Relaxed crystal structures

TlBa2La2Cu2O9 (I4/mmm), relaxed in r2SCAN:
{"group": "I4/mmm", "cell": {"a": 3.784, "c": 32.241}, "sites": [["Tl", "2a", 0, 0, 0], ["Ba", "4e", 0, 0, 0.4176], ["La", "4e", 0, 0, 0.2955], ["Cu", "4e", 0, 0, 0.1488], ["O", "2b", 0, 0, 0.5], ["O", "4e", 0, 0, 0.0645], ["O", "4e", 0, 0, 0.2217], ["O", "8g", 0, 0.5, 0.1515]]}

Ba2La2Cu4O9 (P4mm), relaxed in r2SCAN:
{"group": "P4mm", "cell": {"a": 3.883, "c": 16.158}, "sites": [["Cu", "1a", 0, 0, 0], ["O", "1a", 0, 0, 0.111], ["La", "1b", 0.5, 0.5, 0.152], ["Cu", "1a", 0, 0, 0.2611], ["O", "2c", 0.5, 0, 0.2447], ["Ba", "1b", 0.5, 0.5, 0.3886], ["O", "1a", 0, 0, 0.3837], ["Cu", "1a", 0, 0, 0.5104], ["O", "2c", 0.5, 0, 0.5291], ["La", "1b", 0.5, 0.5, 0.625], ["O", "2c", 0.5, 0, 0.7259], ["Cu", "1a", 0, 0, 0.7365], ["Ba", "1b", 0.5, 0.5, 0.8566], ["O", "1a", 0, 0, 0.8894]]}

Ba2La3Cu4O10 (I4mm), relaxed in r2SCAN:
{"group": "I4mm", "cell": {"a": 3.951, "c": 36.56}, "sites": [["Cu", "2a", 0, 0, 0], ["O", "2a", 0, 0, 0.0483], ["Ba", "2a", 0, 0, 0.5652], ["Cu", "2a", 0, 0, 0.1164], ["O", "4b", 0, 0.5, 0.1199], ["La", "2a", 0, 0, 0.6675], ["O", "4b", 0, 0.5, 0.2054], ["La", "2a", 0, 0, 0.2384], ["O", "4b", 0, 0.5, 0.2949], ["Cu", "2a", 0, 0, 0.7936], ["La", "2a", 0, 0, 0.3395], ["O", "4b", 0, 0.5, 0.3816], ["Cu", "2a", 0, 0, 0.8871], ["Ba", "2a", 0, 0, 0.4397], ["O", "2a", 0, 0, 0.9508]]}

Ba3La2Cu4O10 (I4mm), relaxed in r2SCAN:
{"group": "I4mm", "cell": {"a": 3.906, "c": 36.838}, "sites": [["Cu", "2a", 0, 0, 0], ["O", "2a", 0, 0, 0.049], ["Ba", "2a", 0, 0, 0.5581], ["Cu", "2a", 0, 0, 0.1106], ["O", "4b", 0, 0.5, 0.1118], ["La", "2a", 0, 0, 0.6572], ["O", "2a", 0, 0, 0.1644], ["O", "2a", 0, 0, 0.7195], ["Ba", "2a", 0, 0, 0.2356], ["Cu", "2a", 0, 0, 0.7875], ["O", "4b", 0, 0.5, 0.2939], ["La", "2a", 0, 0, 0.3362], ["O", "4b", 0, 0.5, 0.3802], ["Cu", "2a", 0, 0, 0.8848], ["Ba", "2a", 0, 0, 0.4372], ["O", "2a", 0, 0, 0.9514]]}

Ba3La2Cu4O10 (I4mm), relaxed in PBEsol:
{"group": "I4mm", "cell": {"a": 3.859, "c": 37.024}, "sites": [["Cu", "2a", 0, 0, 0], ["O", "2a", 0, 0, 0.048], ["Ba", "2a", 0, 0, 0.5617], ["Cu", "2a", 0, 0, 0.1149], ["O", "4b", 0, 0.5, 0.1154], ["La", "2a", 0, 0, 0.6611], ["O", "2a", 0, 0, 0.1697], ["O", "2a", 0, 0, 0.7233], ["Ba", "2a", 0, 0, 0.2383], ["Cu", "2a", 0, 0, 0.7886], ["O", "4b", 0, 0.5, 0.2962], ["La", "2a", 0, 0, 0.3379], ["O", "4b", 0, 0.5, 0.3817], ["Cu", "2a", 0, 0, 0.8863], ["Ba", "2a", 0, 0, 0.4378], ["O", "2a", 0, 0, 0.9519]]}

Ba3LaCu3O8 (I4mm), relaxed in r2SCAN:
{"group": "I4mm", "cell": {"a": 3.844, "c": 31.259}, "sites": [["Cu", "2a", 0, 0, 0], ["O", "2a", 0, 0, 0.0567], ["Ba", "2a", 0, 0, 0.5744], ["Cu", "2a", 0, 0, 0.1405], ["O", "4b", 0, 0.5, 0.1389], ["La", "2a", 0, 0, 0.6955], ["O", "2a", 0, 0, 0.2036], ["O", "2a", 0, 0, 0.7668], ["Ba", "2a", 0, 0, 0.2913], ["Cu", "2a", 0, 0, 0.8536], ["O", "4b", 0, 0.5, 0.3565], ["Ba", "2a", 0, 0, 0.4189], ["O", "2a", 0, 0, 0.9441]]}
